Relaxed structures from a DFT study of one H2 molecule in amorphous SiOₓ with x = 1.75 (modelled as Si40O70)

They can include metastable forms, forms that only their symmetry keeps from distorting, and reference structures, such as a clean host or a free molecule. Many lattices were held, and may come from another functional. Learned potentials proposed many of the starting structures, and made any amorphous part.

A cell of the film with one added H2 (2 H, 70 O and 40 Si atoms), relaxed in r2SCAN+rVV10:
112
Lattice="11.761 0.0238 -0.1017 0.0239 11.9247 -0.0263 -0.1014 -0.0263 11.8076" pbc="T T T"
Si 3.415 4.843 0.156
Si 7.551 3.263 0.287
Si 5.562 5.661 0.468
O 6.414 4.308 0.711
Si 1.797 10.814 0.721
O 10.611 0.645 0.802
Si 0.473 0.854 0.941
Si 9.683 11.263 1.01
O 9.856 7.317 1.053
O 11.036 3.837 1.176
O 1.481 7.407 1.45
O 7.927 2.311 1.525
O 2.674 5.081 1.588
O 5.677 6.543 1.823
O 10.604 10.196 1.792
O 8.354 11.654 1.835
Si 1.586 6.028 2.338
O 0.871 1.478 2.371
Si 11.445 4.704 2.518
Si 7.903 1.105 2.595
Si 9.601 7.125 2.653
Si 2.273 10.132 2.904
O 10.229 5.671 3.046
O 8.02 7.124 2.96
O 3.516 9.095 3.133
O 6.396 0.984 3.184
Si 6.49 6.679 3.209
Si 10.999 9.785 3.311
O 10.286 8.335 3.524
O 0.849 9.581 3.53
O 2.658 11.478 3.707
O 8.999 1.318 3.778
Si 0.432 1.984 3.844
O 0.027 3.568 3.769
O 2.085 6.444 3.824
O 6.485 5.238 3.96
O 5.721 7.826 4.055
O 10.519 11.029 4.269
Si 4.447 8.748 4.422
Si 10.351 0.749 4.503
Si 5.896 1.271 4.702
O 1.772 1.798 4.756
Si 2.773 0.541 4.989
O 4.296 1.123 4.957
O 6.398 2.771 5.05
O 4.934 10.126 5.107
Si 5.969 4.321 5.179
O 4.345 4.35 5.268
Si 2.393 6.782 5.379
O 3.504 7.97 5.481
O 6.622 0.135 5.626
O 10.223 1.128 6.086
O 1.037 7.269 6.136
Si 5.764 10.871 6.273
O 2.328 11.651 6.298
Si 3.346 4.972 6.408
O 6.584 4.951 6.55
O 2.16 4.007 6.894
O 6.584 9.745 7.059
O 0.793 1.995 7.281
Si 11.189 1.192 7.394
H 10.828 4.83 7.429
O 4.818 11.604 7.352
O 1.504 9.438 7.526
Si 0.896 7.949 7.596
Si 1.551 11.043 7.598
O 0.018 11.573 7.651
O 3.489 1.922 7.833
O 4.257 5.116 7.762
Si 2.076 2.747 7.878
O 11.099 7.955 7.913
Si 5.859 5.263 7.961
H 11.155 4.828 8.099
O 8.501 8.51 8.15
Si 4.74 0.985 8.31
O 6.114 1.82 8.278
O 6.052 6.771 8.469
Si 7.263 9.499 8.493
O 8.545 2.708 8.668
O 1.735 7.074 8.676
Si 9.946 8.53 8.864
O 2.26 11.448 9.004
O 6.421 4.27 9.102
O 7.839 10.903 9.086
Si 9.947 2.059 9.187
Si 7.026 2.771 9.215
O 10.312 10.066 9.254
O 1.767 3.072 9.432
O 6.275 8.948 9.661
O 4.554 0.439 9.826
Si 5.546 7.515 9.822
O 3.942 7.738 9.931
Si 9.219 11.064 9.918
O 9.632 0.672 9.969
Si 2.447 7.111 10.14
O 9.722 7.696 10.226
Si 3.024 0.183 10.303
O 10.598 3.079 10.28
O 2.583 5.593 10.725
Si 2.165 2.265 10.796
O 6.995 2.367 10.792
O 10.859 5.556 11.098
O 6.01 6.613 11.087
O 9.064 10.586 11.449
Si 10.305 4.099 11.504
Si 10.583 7.12 11.462
O 0.818 1.936 11.646
O 3.185 3.222 11.638
O 3.005 11.14 11.583
O 8.706 4.157 11.685
Si 0.954 7.959 11.76
O 0.886 9.587 11.773

A cell of the film with one added H2 (2 H, 70 O and 40 Si atoms), relaxed in r2SCAN+rVV10:
112
Lattice="11.761 0.0238 -0.1017 0.0239 11.9247 -0.0263 -0.1014 -0.0263 11.8076" pbc="T T T"
Si 3.413 4.843 0.154
Si 7.548 3.256 0.282
Si 5.561 5.658 0.466
O 6.414 4.305 0.705
Si 1.792 10.813 0.718
O 10.606 0.642 0.801
H 6.158 9.515 0.845
H 5.471 9.803 0.801
Si 0.467 0.852 0.937
O 9.848 7.324 1.049
Si 9.678 11.26 1.007
O 11.036 3.834 1.165
O 1.473 7.407 1.446
O 7.922 2.306 1.522
O 2.673 5.085 1.586
O 5.67 6.532 1.827
O 10.599 10.194 1.789
O 8.348 11.649 1.832
Si 1.581 6.028 2.334
O 0.869 1.477 2.366
Si 11.441 4.701 2.508
Si 7.895 1.099 2.591
Si 9.595 7.124 2.648
Si 2.267 10.131 2.903
O 10.223 5.668 3.033
O 8.014 7.124 2.954
O 3.507 9.092 3.131
O 6.387 0.98 3.18
Si 6.485 6.677 3.209
Si 10.993 9.782 3.309
O 10.28 8.332 3.522
O 0.843 9.579 3.527
O 2.65 11.477 3.705
O 8.99 1.314 3.775
Si 0.426 1.982 3.837
O 0.02 3.566 3.761
O 2.076 6.444 3.821
O 6.485 5.24 3.967
O 5.718 7.828 4.051
O 10.513 11.027 4.267
Si 4.443 8.747 4.417
Si 10.344 0.748 4.497
Si 5.889 1.27 4.698
O 1.764 1.797 4.753
Si 2.766 0.54 4.987
O 4.289 1.123 4.953
O 6.393 2.769 5.045
O 4.928 10.126 5.103
Si 5.965 4.319 5.182
O 4.341 4.349 5.269
Si 2.389 6.782 5.376
O 3.502 7.968 5.478
O 6.615 0.135 5.622
O 10.219 1.129 6.079
O 1.034 7.269 6.136
Si 5.758 10.869 6.268
O 2.321 11.652 6.296
Si 3.342 4.973 6.407
O 6.579 4.944 6.556
O 2.153 4.01 6.895
O 6.583 9.745 7.052
O 0.785 2.001 7.281
O 4.811 11.599 7.349
Si 11.182 1.194 7.389
O 1.493 9.44 7.524
Si 0.896 7.947 7.597
Si 1.544 11.045 7.597
O 0.011 11.576 7.65
O 3.484 1.918 7.828
O 4.251 5.117 7.763
Si 2.073 2.747 7.877
O 11.102 7.939 7.923
Si 5.853 5.259 7.965
O 8.504 8.51 8.138
Si 4.734 0.981 8.306
O 6.108 1.816 8.274
O 6.05 6.765 8.475
Si 7.265 9.498 8.484
O 8.537 2.702 8.665
O 1.747 7.079 8.672
Si 9.943 8.526 8.861
O 2.253 11.448 9.003
O 6.411 4.263 9.106
O 7.841 10.902 9.079
Si 9.942 2.057 9.183
Si 7.018 2.765 9.213
O 10.313 10.061 9.252
O 1.768 3.07 9.432
O 6.28 8.947 9.653
O 4.549 0.436 9.822
Si 5.549 7.516 9.826
O 3.945 7.743 9.939
Si 9.22 11.06 9.914
O 9.636 0.668 9.968
Si 2.45 7.114 10.14
O 9.708 7.697 10.226
Si 3.02 0.181 10.301
O 10.599 3.087 10.261
O 2.584 5.595 10.723
Si 2.162 2.263 10.796
O 6.989 2.357 10.79
O 10.851 5.56 11.097
O 6.014 6.615 11.092
O 9.06 10.583 11.445
Si 10.304 4.098 11.494
Si 10.574 7.123 11.459
O 0.81 1.932 11.639
O 3.178 3.222 11.64
O 3.001 11.137 11.582
O 8.705 4.145 11.677
Si 0.948 7.959 11.756
O 0.88 9.587 11.769

A cell of the film with one added H2 (2 H, 70 O and 40 Si atoms), relaxed in r2SCAN+rVV10:
112
Lattice="11.761 0.0238 -0.1017 0.0239 11.9247 -0.0263 -0.1014 -0.0263 11.8076" pbc="T T T"
Si 3.41 4.845 0.144
Si 7.547 3.259 0.284
Si 5.557 5.66 0.468
O 6.415 4.309 0.703
Si 1.795 10.816 0.718
O 10.61 0.646 0.803
Si 0.472 0.856 0.94
Si 9.687 11.26 1.006
O 9.849 7.323 1.051
O 11.034 3.831 1.175
O 1.466 7.418 1.449
O 7.912 2.306 1.525
O 2.651 5.091 1.565
O 5.669 6.536 1.827
O 10.609 10.196 1.791
O 8.354 11.649 1.827
Si 1.575 6.035 2.33
O 0.873 1.479 2.369
H 4.594 2.842 2.413
Si 11.44 4.703 2.514
Si 7.904 1.096 2.593
Si 9.596 7.124 2.65
H 4.106 3.167 2.874
Si 2.273 10.133 2.901
O 10.221 5.668 3.038
O 8.015 7.124 2.958
O 3.52 9.1 3.127
O 6.404 0.963 3.194
Si 6.485 6.676 3.21
Si 11.001 9.782 3.31
O 10.285 8.333 3.521
O 0.852 9.577 3.529
O 2.656 11.48 3.704
O 9.007 1.316 3.767
Si 0.438 1.987 3.843
O 0.028 3.57 3.767
O 2.088 6.441 3.815
O 6.483 5.237 3.965
O 5.719 7.826 4.055
O 10.524 11.028 4.268
Si 4.447 8.751 4.419
Si 10.356 0.748 4.499
Si 5.899 1.266 4.708
O 1.783 1.805 4.75
Si 2.774 0.54 4.988
O 4.301 1.111 4.967
O 6.399 2.768 5.051
O 4.935 10.128 5.107
Si 5.968 4.317 5.182
O 4.343 4.345 5.277
Si 2.393 6.783 5.372
O 3.498 7.977 5.475
O 6.625 0.134 5.637
O 10.217 1.126 6.081
O 1.034 7.265 6.128
Si 5.76 10.871 6.277
O 2.317 11.653 6.294
Si 3.346 4.978 6.412
O 6.582 4.949 6.553
O 2.152 4.021 6.899
O 6.578 9.743 7.065
O 0.782 2.01 7.262
Si 11.183 1.201 7.387
O 4.81 11.602 7.354
O 1.48 9.441 7.515
Si 0.89 7.945 7.589
Si 1.543 11.044 7.596
O 0.014 11.585 7.659
O 3.478 1.922 7.825
O 4.256 5.118 7.767
Si 2.067 2.751 7.871
O 11.096 7.928 7.913
Si 5.858 5.264 7.964
O 8.501 8.506 8.14
Si 4.73 0.988 8.305
O 6.102 1.826 8.274
O 6.051 6.773 8.473
Si 7.266 9.497 8.493
O 8.538 2.695 8.667
O 1.744 7.084 8.666
Si 9.943 8.516 8.859
O 2.259 11.44 9
O 6.424 4.271 9.105
O 7.85 10.9 9.084
Si 9.946 2.057 9.185
Si 7.019 2.769 9.213
O 10.32 10.05 9.249
O 1.751 3.065 9.425
O 6.283 8.949 9.666
O 4.547 0.447 9.824
Si 5.546 7.52 9.825
O 3.943 7.753 9.932
Si 9.233 11.055 9.913
O 9.652 0.662 9.963
Si 2.449 7.119 10.133
O 9.71 7.684 10.222
Si 3.018 0.181 10.299
O 10.596 3.086 10.268
O 2.591 5.599 10.709
Si 2.156 2.264 10.79
O 6.989 2.362 10.79
O 10.86 5.556 11.109
O 6.004 6.616 11.091
O 9.077 10.58 11.444
Si 10.306 4.097 11.502
Si 10.576 7.121 11.461
O 0.811 1.94 11.645
O 3.179 3.226 11.62
O 3.003 11.139 11.579
O 8.707 4.146 11.684
Si 0.947 7.964 11.754
O 0.883 9.592 11.766

A cell of the film with one added H2 (2 H, 70 O and 40 Si atoms), relaxed in r2SCAN+rVV10:
112
Lattice="11.761 0.0238 -0.1017 0.0239 11.9247 -0.0263 -0.1014 -0.0263 11.8076" pbc="T T T"
Si 3.415 4.836 0.144
Si 7.551 3.257 0.277
Si 5.561 5.656 0.459
O 6.418 4.305 0.702
Si 1.796 10.808 0.71
O 10.609 0.639 0.793
Si 0.471 0.847 0.931
O 9.848 7.315 1.043
Si 9.681 11.256 0.999
O 11.033 3.825 1.164
O 1.476 7.399 1.436
O 7.925 2.305 1.515
O 2.673 5.075 1.576
O 5.672 6.537 1.815
O 10.602 10.19 1.782
O 8.35 11.648 1.822
Si 1.582 6.021 2.324
O 0.871 1.469 2.362
Si 11.442 4.695 2.504
Si 7.9 1.097 2.584
Si 9.597 7.117 2.643
Si 2.27 10.124 2.894
O 10.227 5.663 3.031
O 8.016 7.113 2.953
O 3.514 9.088 3.121
O 6.393 0.977 3.174
Si 6.485 6.671 3.201
Si 10.996 9.777 3.3
O 10.281 8.328 3.514
O 0.846 9.57 3.517
O 2.652 11.469 3.7
O 8.996 1.31 3.767
Si 0.431 1.977 3.834
O 0.025 3.561 3.758
O 2.081 6.437 3.811
O 6.475 5.23 3.953
O 5.718 7.82 4.047
O 10.518 11.022 4.259
Si 4.444 8.742 4.411
Si 10.349 0.742 4.491
Si 5.893 1.263 4.692
O 1.771 1.792 4.747
O 4.293 1.114 4.946
Si 2.769 0.533 4.981
O 6.394 2.763 5.041
O 4.93 10.119 5.098
Si 5.962 4.312 5.173
O 4.338 4.337 5.265
Si 2.389 6.776 5.366
O 3.498 7.965 5.469
O 6.62 0.127 5.615
O 10.221 1.121 6.074
O 1.032 7.26 6.125
Si 5.761 10.864 6.263
O 2.323 11.645 6.29
Si 3.341 4.968 6.401
O 6.579 4.942 6.543
O 2.148 4.01 6.893
O 6.581 9.738 7.05
H 11.047 4.605 7.085
H 10.31 4.607 7.206
O 0.791 1.992 7.268
O 4.815 11.599 7.341
Si 11.185 1.19 7.383
O 1.491 9.433 7.514
Si 0.892 7.94 7.586
Si 1.546 11.037 7.59
O 0.014 11.572 7.648
O 3.486 1.918 7.819
O 4.252 5.11 7.755
Si 2.073 2.742 7.87
O 11.098 7.933 7.91
Si 5.854 5.257 7.954
O 8.5 8.501 8.134
Si 4.736 0.98 8.299
O 6.11 1.816 8.268
O 6.049 6.765 8.461
Si 7.264 9.492 8.482
O 8.541 2.699 8.659
O 1.742 7.068 8.661
Si 9.942 8.516 8.854
O 2.259 11.438 8.995
O 6.419 4.264 9.095
O 7.844 10.896 9.072
Si 9.947 2.054 9.175
Si 7.022 2.765 9.206
O 10.314 10.051 9.244
O 1.765 3.063 9.424
O 6.277 8.943 9.651
O 4.551 0.434 9.815
Si 5.546 7.511 9.814
O 3.941 7.737 9.924
Si 9.224 11.054 9.906
O 9.64 0.662 9.956
Si 2.447 7.105 10.128
O 9.71 7.683 10.217
Si 3.022 0.175 10.293
O 10.601 3.079 10.259
O 2.587 5.588 10.713
Si 2.163 2.257 10.789
O 6.99 2.36 10.784
O 10.86 5.552 11.098
O 6.009 6.609 11.079
O 9.065 10.579 11.437
Si 10.307 4.093 11.491
Si 10.576 7.116 11.454
O 0.814 1.931 11.637
O 3.184 3.216 11.627
O 3.006 11.134 11.575
O 8.708 4.145 11.67
Si 0.95 7.953 11.747
O 0.886 9.581 11.761

A cell of the film with one added H2 (2 H, 70 O and 40 Si atoms), relaxed in r2SCAN+rVV10:
112
Lattice="11.761 0.0238 -0.1017 0.0239 11.9247 -0.0263 -0.1014 -0.0263 11.8076" pbc="T T T"
Si 3.389 4.903 0.174
Si 7.526 3.324 0.279
Si 5.538 5.726 0.473
O 6.39 4.37 0.702
Si 1.788 10.874 0.721
O 10.602 0.697 0.813
Si 0.463 0.915 0.944
Si 9.664 11.32 1.01
O 9.831 7.364 1.088
O 11.001 3.899 1.191
O 7.897 2.366 1.513
O 1.48 7.481 1.456
O 2.658 5.148 1.611
O 5.671 6.606 1.828
O 10.58 10.223 1.758
O 8.35 11.716 1.859
Si 1.564 6.102 2.344
O 0.872 1.555 2.365
Si 11.426 4.778 2.522
Si 7.886 1.173 2.598
Si 9.578 7.187 2.688
Si 2.26 10.181 2.9
O 7.998 7.183 3.001
O 10.216 5.736 3.082
O 3.502 9.145 3.134
O 6.38 1.049 3.191
Si 6.466 6.725 3.224
Si 10.986 9.851 3.285
O 10.256 8.415 3.543
O 0.832 9.622 3.508
O 2.629 11.523 3.716
O 8.981 1.417 3.776
Si 0.434 2.064 3.837
O 0.049 3.652 3.77
O 2.043 6.517 3.837
O 6.462 5.273 3.954
O 5.68 7.852 4.083
O 10.54 11.143 4.191
Si 4.418 8.796 4.434
Si 10.346 0.849 4.477
Si 5.874 1.321 4.71
O 1.759 1.849 4.764
Si 2.749 0.583 5
O 4.275 1.159 4.963
O 6.36 2.823 5.072
O 4.922 10.172 5.11
Si 5.936 4.376 5.184
O 4.311 4.419 5.266
Si 2.349 6.851 5.393
O 3.455 8.045 5.496
O 6.607 0.183 5.626
O 10.22 1.191 6.07
O 0.989 7.329 6.152
H 9.216 9.816 6.243
Si 5.752 10.917 6.274
O 2.296 11.691 6.306
Si 3.313 5.037 6.408
H 9.753 10.303 6.41
O 6.549 5.022 6.549
O 2.133 4.064 6.894
O 6.576 9.79 7.058
O 0.781 2.05 7.292
Si 11.168 1.259 7.391
O 4.805 11.649 7.354
Si 0.842 7.996 7.619
O 1.439 9.491 7.556
Si 1.515 11.096 7.612
O -0.016 11.637 7.665
O 3.476 1.973 7.822
O 4.223 5.177 7.763
Si 2.067 2.803 7.88
Si 5.825 5.329 7.962
O 11.049 7.976 7.954
O 8.435 8.518 8.224
Si 4.725 1.036 8.305
O 6.098 1.873 8.272
O 6.01 6.836 8.475
Si 7.218 9.548 8.512
O 8.523 2.776 8.664
O 1.695 7.116 8.684
Si 9.897 8.567 8.901
O 2.234 11.509 9.01
O 6.39 4.329 9.096
O 7.803 10.957 9.087
Si 9.924 2.125 9.185
Si 7.002 2.833 9.207
O 10.269 10.11 9.261
O 1.77 3.132 9.436
O 6.2 9.025 9.665
O 4.537 0.495 9.822
Si 5.498 7.579 9.827
O 3.894 7.79 9.937
Si 9.184 11.124 9.915
O 9.611 0.729 9.953
Si 2.403 7.158 10.148
Si 3.008 0.242 10.304
O 10.576 3.146 10.277
O 9.688 7.758 10.279
O 2.547 5.646 10.745
Si 2.152 2.325 10.803
O 6.97 2.428 10.784
O 10.844 5.618 11.121
O 5.973 6.681 11.09
O 9.018 10.668 11.449
Si 10.284 4.16 11.511
Si 10.56 7.178 11.5
O 0.793 1.992 11.637
O 2.996 11.199 11.585
O 3.159 3.281 11.661
O 8.684 4.214 11.681
Si 0.929 8.023 11.77
O 0.873 9.652 11.768
